Relaxed structures: P41212 MgAs4(100) on Fd-3m Si(100)

1 cell of MgAs4(100) on 6 of Si(100), with [010] along [001]; the film is strained by +2.8% and +0.6% in the plane and −1.2% along its normal. The learned potential PET-MAD placed the film on the substrate, for up to three pairs of terminations. DFT then relaxed up to 6 Å on each side of the interface, with the rest of the substrate held and the rest of the film rigid, and the same atoms of each slab alone.

The interface (72 As, 12 H, 18 Mg and 102 Si atoms), relaxed in r2SCAN+rVV10:
204
Lattice="3.8403 3.8403 0 -11.5209 11.5209 0 0 0 61.44" pbc="T T F"
H -1.918 5.5 6.678
H 1.923 5.5 6.678
H -5.758 9.34 6.678
H -1.918 9.34 6.678
H -9.598 13.18 6.678
H -5.758 13.18 6.678
H -1.926 3.691 7.827
H 1.915 3.691 7.827
H -5.766 7.531 7.827
H -1.926 7.531 7.827
H -9.606 11.371 7.827
H -5.766 11.371 7.827
Si -1.92 2.223 8.051
Si 1.92 2.223 8.051
Si -5.761 6.063 8.051
Si -1.92 6.063 8.051
Si -9.601 9.904 8.051
Si -5.761 9.904 8.051
Si -0.001 1.895 9.342
Si -3.842 5.736 9.342
Si -0.001 5.736 9.342
Si -7.682 9.576 9.342
Si -3.842 9.576 9.342
Si -7.682 13.416 9.342
Si 0 3.818 10.699
Si -3.84 7.658 10.699
Si 0 7.658 10.699
Si -7.68 11.498 10.699
Si -3.84 11.498 10.699
Si -7.68 15.339 10.699
Si -1.92 3.842 12.055
Si 1.92 3.842 12.055
Si -5.761 7.683 12.055
Si -1.92 7.683 12.055
Si -9.601 11.523 12.055
Si -5.761 11.523 12.055
Si -1.92 1.92 13.409
Si 1.92 1.92 13.409
Si -5.76 5.76 13.409
Si -1.92 5.76 13.409
Si -9.601 9.601 13.409
Si -5.76 9.601 13.409
Si 0 1.92 14.767
Si -3.84 5.76 14.767
Si 0 5.76 14.767
Si -7.681 9.601 14.767
Si -3.84 9.601 14.767
Si -7.681 13.441 14.767
Si 0 0 16.125
Si -3.84 3.84 16.125
Si 0 3.84 16.125
Si -7.681 7.681 16.125
Si -3.84 7.681 16.125
Si -7.681 11.521 16.125
Si -1.92 3.84 17.483
Si 1.92 3.84 17.483
Si -5.76 7.681 17.483
Si -1.92 7.681 17.483
Si -9.601 11.521 17.483
Si -5.76 11.521 17.483
Si -1.92 1.92 18.84
Si 1.92 1.92 18.84
Si -5.76 5.76 18.84
Si -1.92 5.76 18.84
Si -9.601 9.601 18.84
Si -5.76 9.601 18.84
Si 0 1.92 20.198
Si -3.84 5.76 20.198
Si 0 5.76 20.198
Si -7.681 9.601 20.198
Si -3.84 9.601 20.198
Si -7.681 13.441 20.198
Si 0 0 21.556
Si -3.84 3.84 21.556
Si 0 3.84 21.556
Si -7.681 7.681 21.556
Si -3.84 7.681 21.556
Si -7.681 11.521 21.556
Si -1.92 3.84 22.914
Si 1.92 3.84 22.914
Si -5.76 7.681 22.914
Si -1.92 7.681 22.914
Si -9.601 11.521 22.914
Si -5.76 11.521 22.914
Si -1.92 1.92 24.271
Si 1.92 1.92 24.271
Si -5.76 5.76 24.271
Si -1.92 5.76 24.271
Si -9.601 9.601 24.271
Si -5.76 9.601 24.271
Si 0 1.964 25.642
Si 0.001 5.792 25.618
Si -7.676 9.615 25.622
Si -3.845 9.595 25.629
Si -7.701 13.388 25.605
Si -3.824 5.725 25.659
Si 3.803 3.811 26.879
Si 0.013 3.921 27.013
Si -3.799 7.667 26.984
Si -7.72 11.503 27.026
Si -3.868 11.534 26.96
Si -3.751 3.801 27.061
Si 1.958 3.907 28.343
Si -5.765 7.691 28.29
Si -9.735 11.438 28.292
Si -5.767 11.607 28.348
Si -1.873 7.536 28.359
Si -1.832 3.863 28.507
Si 1.511 1.913 29.494
Si -1.009 1.901 29.597
Si -5.672 5.7 29.567
Si -5.949 9.63 29.585
Si -6.03 13.466 29.828
Si -1.507 5.77 29.908
As -3.902 9.503 30.78
As -3.696 5.716 30.971
As -8.18 13.333 31.067
Mg -7.738 10.627 31.25
As -7.661 7.766 31.944
As -3.815 7.708 32.448
Mg -10.197 12.002 32.544
As -3.746 3.925 32.578
As 2.602 4.714 32.91
As -5.883 11.385 33.157
As -1.517 4.472 33.476
As -5.932 7.361 33.602
As -9.273 9.824 33.886
As 2.272 2.591 34.164
Mg -1.83 8.586 34.371
As -1.447 2.401 34.836
Mg -6.717 9.585 35.041
As -1.615 6.066 35.367
As -7.174 13.968 35.577
As -4.165 9.332 35.811
As 0.707 2.807 35.995
As -3.821 5.717 36.296
As -7.543 11.74 36.462
As -3.81 11.488 36.873
Mg 0.502 5.394 36.989
Mg -10.057 12.112 37.55
As -3.959 7.796 37.672
As -3.688 4.055 38.078
As -5.883 11.623 38.247
As 2.725 4.739 38.471
As -6.114 7.403 38.742
As -1.482 4.508 38.967
As -9.285 10.002 39.134
As 2.346 2.576 39.538
Mg -1.965 8.672 39.654
Mg -6.769 9.631 40.22
As -1.342 2.429 40.345
As -1.616 6.172 40.749
As -7.103 13.96 40.918
As -4.194 9.326 41.137
As 0.815 2.821 41.412
As -3.821 5.717 41.633
As -7.543 11.74 41.799
As -3.81 11.488 42.211
Mg 0.502 5.394 42.326
Mg -10.057 12.112 42.887
As -3.959 7.796 43.009
As -3.688 4.055 43.415
As -5.883 11.623 43.584
As 2.725 4.739 43.808
As -6.114 7.403 44.079
As -1.482 4.508 44.304
As -9.285 10.002 44.471
As 2.346 2.576 44.876
Mg -1.965 8.672 44.992
Mg -6.769 9.631 45.557
As -1.342 2.429 45.682
As -1.616 6.172 46.086
As -7.103 13.96 46.255
As -4.194 9.326 46.474
As 0.815 2.821 46.749
As -3.821 5.717 46.97
As -7.543 11.74 47.136
As -3.81 11.488 47.547
Mg 0.502 5.394 47.663
Mg -10.057 12.112 48.224
As -3.959 7.796 48.346
As -3.688 4.055 48.752
As -5.883 11.623 48.921
As 2.725 4.739 49.145
As -6.11 7.415 49.397
As -1.467 4.491 49.523
As -9.314 9.996 49.857
As 2.294 2.596 50.259
Mg -1.951 8.709 50.319
Mg -6.769 9.574 50.918
As -1.27 2.493 50.969
As -1.679 6.182 51.207
As -7.159 14.003 51.642
As -4.189 9.221 51.799
As 0.801 2.866 52.16
As -3.723 5.442 52.293
As -7.262 11.721 52.532
Mg 0.473 5.588 52.557
As -7.486 7.486 52.928
As -3.934 7.572 53.572
As -5.516 12.331 53.952
As -3.16 3.905 54.101
Mg -1.68 8.559 54.6
As -5.982 7.323 54.841

The strained slab of P41212 MgAs4(100) alone (72 As and 18 Mg atoms), relaxed in r2SCAN+rVV10:
90
Lattice="3.8403 3.8403 0 -11.5209 11.5209 0 0 0 38.4" pbc="T T F"
As -4.344 9.275 6.939
Mg -6.956 9.791 7.162
As -7.59 12.216 7.628
As -4.671 5.645 8.223
As -4.068 11.366 8.172
As -4.031 7.905 8.922
Mg -9.771 12.072 9.175
As -3.583 3.893 9.266
As -6.149 11.654 9.504
As 2.869 4.748 9.572
As -6.213 7.343 9.952
As -1.384 4.491 10.133
As -9.221 9.876 10.529
As 2.458 2.676 10.782
Mg -1.969 8.598 10.933
As -1.26 2.396 11.478
Mg -6.753 9.634 11.541
As -1.611 6.113 11.941
As -7.067 13.943 12.232
As -4.192 9.306 12.366
As 0.862 2.839 12.61
As -3.825 5.699 12.861
As -7.546 11.722 13.027
As -3.813 11.47 13.438
Mg 0.498 5.375 13.553
Mg -10.06 12.093 14.115
As -3.963 7.777 14.236
As -3.691 4.036 14.642
As -5.887 11.604 14.812
As 2.722 4.721 15.036
As -6.118 7.384 15.306
As -1.486 4.49 15.532
As -9.289 9.983 15.699
As 2.343 2.557 16.103
Mg -1.969 8.653 16.219
Mg -6.772 9.612 16.785
As -1.345 2.41 16.909
As -1.619 6.154 17.314
As -7.106 13.941 17.483
As -4.197 9.308 17.702
As 0.811 2.802 17.977
As -3.825 5.699 18.198
As -7.546 11.722 18.363
As -3.813 11.47 18.775
Mg 0.498 5.375 18.89
Mg -10.06 12.093 19.452
As -3.963 7.777 19.573
As -3.691 4.036 19.979
As -5.887 11.604 20.149
As 2.722 4.721 20.372
As -6.118 7.384 20.643
As -1.486 4.49 20.869
As -9.289 9.983 21.036
As 2.343 2.557 21.44
Mg -1.969 8.653 21.556
Mg -6.772 9.612 22.122
As -1.345 2.41 22.246
As -1.619 6.154 22.651
As -7.106 13.941 22.82
As -4.197 9.308 23.039
As 0.811 2.802 23.314
As -3.825 5.699 23.535
As -7.546 11.722 23.701
As -3.813 11.47 24.112
Mg 0.498 5.375 24.227
Mg -10.06 12.093 24.789
As -3.963 7.777 24.91
As -3.691 4.036 25.316
As -5.887 11.604 25.486
As 2.722 4.721 25.709
As -6.114 7.396 25.962
As -1.471 4.473 26.087
As -9.317 9.977 26.422
As 2.291 2.577 26.823
Mg -1.954 8.69 26.884
As -1.274 2.474 27.534
Mg -6.772 9.556 27.482
As -1.683 6.163 27.772
As -7.162 13.984 28.206
As -4.192 9.202 28.363
As 0.797 2.847 28.725
As -3.726 5.424 28.858
Mg 0.469 5.569 29.122
As -7.265 11.702 29.096
As -3.649 11.308 29.492
As -3.938 7.553 30.136
As -5.519 12.312 30.517
As -3.163 3.886 30.666
Mg -1.684 8.54 31.165
As -5.985 7.304 31.405

The interface (72 As, 12 H, 18 Mg and 102 Si atoms), relaxed in r2SCAN+rVV10:
204
Lattice="3.8403 3.8403 0 -11.5209 11.5209 0 0 0 64" pbc="T T F"
H -1.918 5.5 7.544
H 1.923 5.5 7.544
H -5.758 9.34 7.544
H -1.918 9.34 7.544
H -9.598 13.18 7.544
H -5.758 13.18 7.544
H -1.926 3.691 8.694
H 1.915 3.691 8.694
H -5.766 7.531 8.694
H -1.926 7.531 8.694
H -9.606 11.371 8.694
H -5.766 11.371 8.694
Si -1.92 2.223 8.918
Si 1.92 2.223 8.918
Si -5.761 6.063 8.918
Si -1.92 6.063 8.918
Si -9.601 9.904 8.918
Si -5.761 9.904 8.918
Si -0.001 1.895 10.209
Si -3.842 5.736 10.209
Si -0.001 5.736 10.209
Si -7.682 9.576 10.209
Si -3.842 9.576 10.209
Si -7.682 13.416 10.209
Si 0 3.818 11.565
Si -3.84 7.658 11.565
Si 0 7.658 11.565
Si -7.68 11.498 11.565
Si -3.84 11.498 11.565
Si -7.68 15.339 11.565
Si -1.92 3.842 12.921
Si 1.92 3.842 12.921
Si -5.761 7.683 12.921
Si -1.92 7.683 12.921
Si -9.601 11.523 12.921
Si -5.761 11.523 12.921
Si -1.92 1.92 14.276
Si 1.92 1.92 14.276
Si -5.76 5.76 14.276
Si -1.92 5.76 14.276
Si -9.601 9.601 14.276
Si -5.76 9.601 14.276
Si 0 1.92 15.634
Si -3.84 5.76 15.634
Si 0 5.76 15.634
Si -7.681 9.601 15.634
Si -3.84 9.601 15.634
Si -7.681 13.441 15.634
Si 0 0 16.991
Si -3.84 3.84 16.991
Si 0 3.84 16.991
Si -7.681 7.681 16.991
Si -3.84 7.681 16.991
Si -7.681 11.521 16.991
Si -1.92 3.84 18.349
Si 1.92 3.84 18.349
Si -5.76 7.681 18.349
Si -1.92 7.681 18.349
Si -9.601 11.521 18.349
Si -5.76 11.521 18.349
Si -1.92 1.92 19.707
Si 1.92 1.92 19.707
Si -5.76 5.76 19.707
Si -1.92 5.76 19.707
Si -9.601 9.601 19.707
Si -5.76 9.601 19.707
Si 0 1.92 21.065
Si -3.84 5.76 21.065
Si 0 5.76 21.065
Si -7.681 9.601 21.065
Si -3.84 9.601 21.065
Si -7.681 13.441 21.065
Si 0 0 22.422
Si -3.84 3.84 22.422
Si 0 3.84 22.422
Si -7.681 7.681 22.422
Si -3.84 7.681 22.422
Si -7.681 11.521 22.422
Si -1.92 3.84 23.78
Si 1.92 3.84 23.78
Si -5.76 7.681 23.78
Si -1.92 7.681 23.78
Si -9.601 11.521 23.78
Si -5.76 11.521 23.78
Si -1.92 1.92 25.138
Si 1.92 1.92 25.138
Si -5.76 5.76 25.138
Si -1.92 5.76 25.138
Si -9.601 9.601 25.138
Si -5.76 9.601 25.138
Si 0 1.959 26.484
Si -0.008 5.773 26.475
Si -7.685 9.555 26.534
Si -3.833 9.555 26.463
Si -7.671 13.51 26.451
Si -3.86 5.778 26.581
Si -7.605 11.6 27.748
Si 0.018 0.057 27.834
Si -0.027 3.878 27.839
Si -0.075 7.624 27.903
Si -3.823 11.39 27.868
Si -3.923 7.747 27.965
Si -9.509 11.533 29.104
Si -1.946 3.834 29.203
Si 1.913 3.927 29.163
Si -5.776 11.342 29.161
Si -1.987 7.737 29.356
Si -5.859 7.795 29.382
Si -8.947 9.531 30.166
Si -9.167 13.519 30.444
Si -2.698 5.723 30.453
Si -1.654 1.945 30.589
Si -5.16 5.838 30.614
Si -6.525 9.665 30.747
As -7.084 13.255 31.56
Mg 0.304 0.548 31.69
As 0.112 6.182 31.706
As -3.107 4.58 32.638
As 1.747 2.924 32.756
As -1.553 9.179 33.104
As 0.477 4.871 33.691
Mg -6.525 13.89 33.938
As 0.764 1.27 34.261
As -7.903 9.51 34.491
As -1.722 4.496 34.627
As -4.836 7.198 34.666
As -8.552 12.879 35.284
As -4.683 11.118 35.354
Mg -1.473 1.97 35.694
Mg -2.616 6.616 36.204
As -8.297 10.787 36.525
As -6.38 7.067 36.6
As 2.822 3.244 36.777
As 0.135 6.38 37.101
As -6.095 11.412 37.357
As 0.61 2.765 37.588
As -3.112 8.789 37.754
As -3.219 4.696 38.165
Mg -6.588 13.963 38.28
Mg -5.626 9.16 38.842
As 0.472 4.844 38.964
As 0.743 1.103 39.369
As -1.452 8.671 39.539
As -8.205 9.468 39.763
As -1.683 4.451 40.033
As -8.572 13.077 40.259
As -4.854 7.05 40.426
As -4.744 11.145 40.83
Mg -1.374 1.88 40.946
Mg -2.338 6.679 41.512
As -8.432 10.998 41.636
As 2.816 3.22 42.041
As -6.512 7.168 42.21
As 0.238 6.374 42.429
As -6.275 11.39 42.704
As 0.61 2.765 42.925
As -3.112 8.789 43.091
As -3.219 4.696 43.502
Mg -6.588 13.963 43.617
Mg -5.626 9.16 44.179
As 0.472 4.844 44.3
As 0.743 1.103 44.706
As -1.452 8.671 44.876
As -8.205 9.468 45.1
As -1.683 4.451 45.37
As -8.572 13.077 45.596
As -4.854 7.05 45.763
As -4.744 11.145 46.167
Mg -1.374 1.88 46.283
Mg -2.338 6.679 46.849
As -8.432 10.998 46.973
As 2.816 3.22 47.378
As -6.512 7.168 47.547
As 0.238 6.374 47.766
As -6.275 11.39 48.041
As 0.61 2.765 48.262
As -3.112 8.789 48.428
As -3.219 4.696 48.839
Mg -6.588 13.963 48.954
Mg -5.626 9.16 49.516
As 0.472 4.844 49.637
As 0.743 1.103 50.043
As -1.452 8.671 50.213
As -8.205 9.468 50.437
As -1.674 4.462 50.691
As -4.811 7.045 51.013
As -8.582 13.087 50.981
As -4.815 11.128 51.459
Mg -1.381 1.929 51.63
Mg -2.28 6.672 52.168
As -8.448 10.977 52.361
As 2.662 3.21 52.747
As -6.543 7.14 52.693
As 0.249 6.454 53.103
As -6.266 11.367 53.394
As 0.468 2.896 53.459
As -3.04 8.818 53.641
As -3.21 4.789 54.104
Mg -5.546 8.947 54.406
As 0.446 4.839 54.926
As -1.441 9.026 55.46
As -1.726 4.487 56.002
Mg -2.691 6.899 56.404
As -5.236 7.335 56.487

The strained slab of P41212 MgAs4(100) alone (72 As and 18 Mg atoms), relaxed in r2SCAN+rVV10:
90
Lattice="3.8403 3.8403 0 -11.5209 11.5209 0 0 0 38.4" pbc="T T F"
As -8.471 14.369 6.532
Mg -1.192 1.56 6.647
As 0.234 6.381 7.103
As 0.917 2.812 7.601
As -3.164 4.739 8.135
Mg -6.792 14.09 8.592
As 0.566 4.884 8.965
As 0.754 1.234 9.447
As -8.192 9.534 9.642
As -1.128 8.652 9.812
As -1.624 4.517 10.009
As -4.971 7.061 10.228
As -8.591 13.094 10.374
As -4.792 11.187 10.67
Mg -1.384 1.955 10.933
Mg -2.318 6.664 11.522
As -8.458 10.964 11.599
As 2.802 3.282 12.077
As -6.58 7.203 12.101
As 0.238 6.423 12.398
As -6.271 11.412 12.618
As 0.584 2.802 12.886
As -3.138 8.825 13.052
As -3.245 4.733 13.464
Mg -6.615 14 13.579
Mg -5.652 9.197 14.14
As 0.446 4.881 14.262
As 0.717 1.14 14.668
As -1.479 8.708 14.837
As -8.231 9.505 15.061
As -1.71 4.488 15.332
As -8.599 13.114 15.557
As -4.88 7.087 15.724
As -4.77 11.182 16.129
Mg -1.401 1.917 16.245
Mg -2.364 6.716 16.811
As -8.458 11.035 16.935
As 2.789 3.257 17.339
As -6.539 7.205 17.508
As 0.211 6.411 17.727
As -6.302 11.427 18.002
As 0.584 2.802 18.223
As -3.138 8.825 18.389
As -3.245 4.733 18.801
Mg -6.615 14 18.916
Mg -5.652 9.197 19.477
As 0.446 4.881 19.599
As 0.717 1.14 20.005
As -1.479 8.708 20.174
As -8.231 9.505 20.398
As -1.71 4.488 20.669
As -8.599 13.114 20.894
As -4.88 7.087 21.061
As -4.77 11.182 21.466
Mg -1.401 1.917 21.582
Mg -2.364 6.716 22.148
As -8.458 11.035 22.272
As 2.789 3.257 22.676
As -6.539 7.205 22.845
As 0.211 6.411 23.064
As -6.302 11.427 23.339
As 0.584 2.802 23.56
As -3.138 8.825 23.726
As -3.245 4.733 24.137
Mg -6.615 14 24.253
Mg -5.652 9.197 24.814
As 0.446 4.881 24.936
As 0.717 1.14 25.342
As -1.479 8.708 25.511
As -8.231 9.505 25.735
As -1.7 4.499 25.989
As -4.838 7.082 26.311
As -8.608 13.124 26.279
As -4.841 11.165 26.757
Mg -1.408 1.966 26.928
Mg -2.307 6.709 27.466
As -8.474 11.014 27.659
As 2.636 3.247 28.046
As -6.569 7.177 27.991
As 0.222 6.491 28.402
As -6.292 11.404 28.693
As 0.441 2.933 28.758
As -3.067 8.855 28.939
As -3.237 4.826 29.402
Mg -5.572 8.984 29.704
As 0.42 4.876 30.225
As -1.467 9.062 30.758
As -1.752 4.523 31.3
Mg -2.717 6.935 31.703
As -5.262 7.372 31.786
